Relaxed surfaces of MoN (P63mc)

Miller indices refer to the conventional cell with roughly a = 5.7 Å, c = 5.6 Å. A slab's termination, or an adsorbate's site, needn't be the most stable one. Unless it was free, the lattice is the bulk crystal's, which may come from another functional.

A (10-10) slab (16 Mo and 16 N atoms), relaxed in r2SCAN with the first 12 atoms held:
32
Lattice="5.6376 0 0 0 5.7369 0 0 0 23.6896" pbc="T T F"
Mo 1.404 1.312 10.531
Mo 1.404 4.425 10.531
Mo 4.223 1.556 10.672
Mo 4.223 4.181 10.672
N 5.596 0 11.431
N 0.137 2.868 11.429
N 2.777 1.432 12.258
N 2.777 4.304 12.258
Mo 4.223 2.868 12.944
Mo 1.441 0 13.085
Mo 4.26 0 13.085
Mo 1.404 2.868 13.226
N 2.85 1.435 7.499
N 2.85 4.302 7.499
Mo 4.135 0 8.22
Mo 1.481 0 8.287
Mo 1.527 2.868 8.274
Mo 4.184 2.868 8.312
N 0.02 1.437 8.759
N 0.02 4.3 8.759
N 2.924 0 9.839
N 2.766 2.868 9.864
N 5.622 1.439 13.859
N 5.622 4.298 13.859
N 2.747 0 14.836
N 2.902 2.868 14.826
Mo 4.289 1.281 15.445
Mo 1.35 1.553 15.423
Mo 1.35 4.184 15.423
Mo 4.289 4.456 15.445
N 0.025 0 16.205
N 5.614 2.868 16.206

A (10-10) slab (16 Mo and 16 N atoms), relaxed in r2SCAN with the first 16 atoms held:
32
Lattice="5.6376 0 0 0 5.7369 0 0 0 23.6896" pbc="T T F"
N 2.85 1.435 6.249
N 2.85 4.302 6.249
Mo 1.481 0 7.037
Mo 4.135 0 6.97
Mo 1.527 2.868 7.024
Mo 4.184 2.868 7.062
N 0.02 1.437 7.509
N 0.02 4.3 7.509
N 2.924 0 8.589
N 2.766 2.868 8.614
Mo 1.404 1.312 9.281
Mo 1.404 4.425 9.281
Mo 4.223 1.556 9.422
Mo 4.223 4.181 9.422
N 5.596 0 10.181
N 0.137 2.868 10.179
N 2.807 1.427 11.03
N 2.807 4.31 11.03
Mo 1.435 0 11.91
Mo 4.216 0 11.912
Mo 1.451 2.868 11.929
Mo 4.225 2.868 11.881
N 0.012 1.438 12.61
N 0.012 4.299 12.61
N 2.79 0 13.711
N 2.885 2.868 13.716
Mo 4.329 1.357 14.19
Mo 1.352 1.503 14.171
Mo 1.352 4.234 14.171
Mo 4.329 4.38 14.19
N 0.038 0 14.963
N 5.632 2.868 14.96

A (10-10) slab (16 Mo and 16 N atoms), relaxed in r2SCAN with the first 16 atoms held:
32
Lattice="5.6376 0 0 0 5.7369 0 0 0 23.6896" pbc="T T F"
N 0.025 0 6.234
N 5.614 2.868 6.234
Mo 4.289 1.281 6.995
Mo 1.35 1.553 7.016
Mo 1.35 4.184 7.016
Mo 4.289 4.456 6.995
N 2.747 0 7.603
N 2.902 2.868 7.613
N 5.622 1.439 8.581
N 5.622 4.298 8.581
Mo 1.404 2.868 9.213
Mo 1.441 0 9.354
Mo 4.26 0 9.354
Mo 4.223 2.868 9.495
N 2.777 1.432 10.181
N 2.777 4.304 10.181
N 5.597 0 11.033
N 0.086 2.868 11.034
Mo 1.383 1.399 11.923
Mo 4.241 1.47 11.896
Mo 1.383 4.338 11.923
Mo 4.241 4.267 11.896
N 2.847 0 12.61
N 2.781 2.868 12.598
N 5.628 1.434 13.741
N 5.628 4.302 13.741
Mo 1.473 0 14.165
Mo 4.127 0 14.204
Mo 1.487 2.868 14.182
Mo 4.141 2.868 14.176
N 2.814 1.434 14.959
N 2.814 4.303 14.959

A (10-10) slab with CO added as an adsorbate (1 C, 32 Mo, 32 N and 1 O atoms), relaxed in r2SCAN with the first 32 atoms held:
66
Lattice="5.6376 5.7369 0 -5.6376 5.7369 0 0 0 23.6896" pbc="T T F"
N -0.024 2.868 6.234
N -5.613 5.737 6.234
N 0.025 5.737 6.234
N -0.024 8.605 6.234
Mo 1.35 1.553 7.016
Mo 1.35 4.184 7.016
Mo -1.349 4.456 6.995
Mo 4.289 4.456 6.995
Mo -1.349 7.018 6.995
Mo 4.289 7.018 6.995
Mo 1.35 7.29 7.016
Mo 1.35 9.921 7.016
N -2.736 2.868 7.613
N -2.891 5.737 7.603
N 2.747 5.737 7.603
N -2.736 8.605 7.613
N -0.015 1.439 8.581
N -0.015 4.298 8.581
N -0.015 7.176 8.581
N -0.015 10.035 8.581
Mo 1.404 2.868 9.213
Mo 1.404 8.605 9.213
Mo -4.196 5.737 9.354
Mo -1.378 5.737 9.354
Mo 1.441 5.737 9.354
Mo 4.26 5.737 9.354
Mo -1.415 2.868 9.495
Mo -1.415 8.605 9.495
N -2.86 4.304 10.181
N 2.777 4.304 10.181
N -2.86 7.169 10.181
N 2.777 7.169 10.181
N 0.11 2.844 11.036
N -0.069 5.733 11.016
N 5.586 5.731 11.046
N 0.112 8.621 11.036
Mo -1.402 4.196 11.822
Mo -1.404 7.272 11.824
Mo -1.389 1.486 11.901
Mo -4.235 4.365 11.946
Mo 1.38 4.379 11.92
Mo -4.237 7.104 11.943
Mo 1.377 7.084 11.921
Mo -1.385 9.972 11.903
N 2.768 2.874 12.617
N -2.722 5.736 12.624
N 2.883 5.731 12.604
N 2.768 8.591 12.613
N -0.071 4.296 13.588
N -0.042 7.186 13.581
N 0.018 1.417 13.729
N -0.01 10.055 13.754
Mo -1.496 2.833 14.175
Mo 1.486 2.907 14.198
Mo -4.072 5.727 14.162
Mo 1.383 5.711 14.207
Mo 4.086 5.767 14.214
Mo -1.499 8.581 14.187
Mo 1.495 8.634 14.197
Mo -1.332 5.77 14.7
N -2.818 4.277 14.985
N 2.807 4.32 14.959
N -2.863 7.197 14.989
N 2.78 7.156 14.954
C -0.409 5.815 16.405
O 0.064 5.845 17.47

A (10-10) slab with CO added as an adsorbate (1 C, 32 Mo, 32 N and 1 O atoms), relaxed in r2SCAN with the first 32 atoms held:
66
Lattice="5.6376 5.7369 0 -5.6376 5.7369 0 0 0 23.6896" pbc="T T F"
N -2.787 4.302 6.249
N 2.85 4.302 6.249
N -2.787 7.172 6.249
N 2.85 7.172 6.249
Mo 1.527 2.868 7.024
Mo -4.157 5.737 7.037
Mo -1.503 5.737 6.97
Mo 1.481 5.737 7.037
Mo 4.135 5.737 6.97
Mo 1.527 8.605 7.024
Mo -1.453 2.868 7.062
Mo -1.453 8.605 7.062
N 0.02 1.437 7.509
N 0.02 4.3 7.509
N 0.02 7.174 7.509
N 0.02 10.037 7.509
N 2.766 2.868 8.614
N -2.714 5.737 8.589
N 2.924 5.737 8.589
N 2.766 8.605 8.614
Mo -4.234 4.425 9.281
Mo 1.404 4.425 9.281
Mo -4.234 7.049 9.281
Mo 1.404 7.049 9.281
Mo -1.415 1.556 9.422
Mo -1.415 4.181 9.422
Mo -1.415 7.293 9.422
Mo -1.415 9.917 9.422
N 0.137 2.868 10.179
N -0.041 5.737 10.181
N 5.596 5.737 10.181
N 0.137 8.605 10.179
N -2.805 4.311 11.041
N 2.842 4.317 11.016
N -2.871 7.147 11.03
N 2.758 7.187 11.032
Mo 4.233 5.83 11.839
Mo -1.409 8.545 11.804
Mo -1.423 2.817 11.874
Mo 1.453 2.925 11.946
Mo -4.216 5.692 11.929
Mo 1.443 5.685 11.906
Mo -1.417 5.78 11.911
Mo 1.428 8.657 11.95
N 0.041 1.452 12.631
N -0.026 4.305 12.61
N 0.03 7.177 12.631
N -0.07 10.048 12.632
N 2.814 5.745 13.555
N -2.702 8.595 13.59
N -2.748 2.87 13.727
N -2.865 5.707 13.682
Mo 1.362 1.528 14.184
Mo 1.418 4.189 14.237
Mo -1.282 4.386 14.179
Mo -1.306 7.038 14.201
Mo 4.322 7.014 14.22
Mo 1.352 7.279 14.185
Mo 1.256 9.967 14.171
Mo 4.138 4.396 14.666
N -0.002 2.872 14.96
N 0.066 5.722 14.956
N -5.528 5.754 15.006
N -0.024 8.571 14.993
C 3.25 4.529 16.393
O 2.804 4.613 17.464

A (10-10) slab (32 Mo and 32 N atoms), relaxed in r2SCAN with the first 32 atoms held:
64
Lattice="5.6376 5.7369 0 -5.6376 5.7369 0 0 0 23.6896" pbc="T T F"
N -0.024 2.868 6.234
N -5.613 5.737 6.234
N 0.025 5.737 6.234
N -0.024 8.605 6.234
Mo 1.35 1.553 7.016
Mo 1.35 4.184 7.016
Mo -1.349 4.456 6.995
Mo 4.289 4.456 6.995
Mo -1.349 7.018 6.995
Mo 4.289 7.018 6.995
Mo 1.35 7.29 7.016
Mo 1.35 9.921 7.016
N -2.736 2.868 7.613
N -2.891 5.737 7.603
N 2.747 5.737 7.603
N -2.736 8.605 7.613
N -0.015 1.439 8.581
N -0.015 4.298 8.581
N -0.015 7.176 8.581
N -0.015 10.035 8.581
Mo 1.404 2.868 9.213
Mo 1.404 8.605 9.213
Mo -4.196 5.737 9.354
Mo -1.378 5.737 9.354
Mo 1.441 5.737 9.354
Mo 4.26 5.737 9.354
Mo -1.415 2.868 9.495
Mo -1.415 8.605 9.495
N -2.86 4.304 10.181
N 2.777 4.304 10.181
N -2.86 7.169 10.181
N 2.777 7.169 10.181
N 0.086 2.863 11.035
N -0.042 5.733 11.032
N 5.595 5.732 11.032
N 0.087 8.6 11.035
Mo -1.399 1.462 11.897
Mo -4.255 4.335 11.921
Mo -1.396 4.26 11.895
Mo 1.383 4.335 11.922
Mo -4.257 7.131 11.923
Mo 1.381 7.13 11.924
Mo -1.399 7.2 11.897
Mo -1.396 9.996 11.894
N 2.78 2.862 12.599
N -2.79 5.73 12.611
N 2.848 5.729 12.611
N 2.78 8.599 12.599
N 0.003 1.438 13.734
N -0.025 4.306 13.743
N 0.003 7.175 13.735
N -0.024 10.042 13.743
Mo -1.5 2.855 14.177
Mo 1.485 2.891 14.182
Mo -4.167 5.722 14.164
Mo 1.47 5.721 14.164
Mo -1.514 5.769 14.209
Mo 4.124 5.767 14.209
Mo -1.5 8.592 14.178
Mo 1.486 8.628 14.182
N -2.814 4.304 14.957
N 2.822 4.304 14.957
N -2.838 7.171 14.958
N 2.8 7.171 14.958
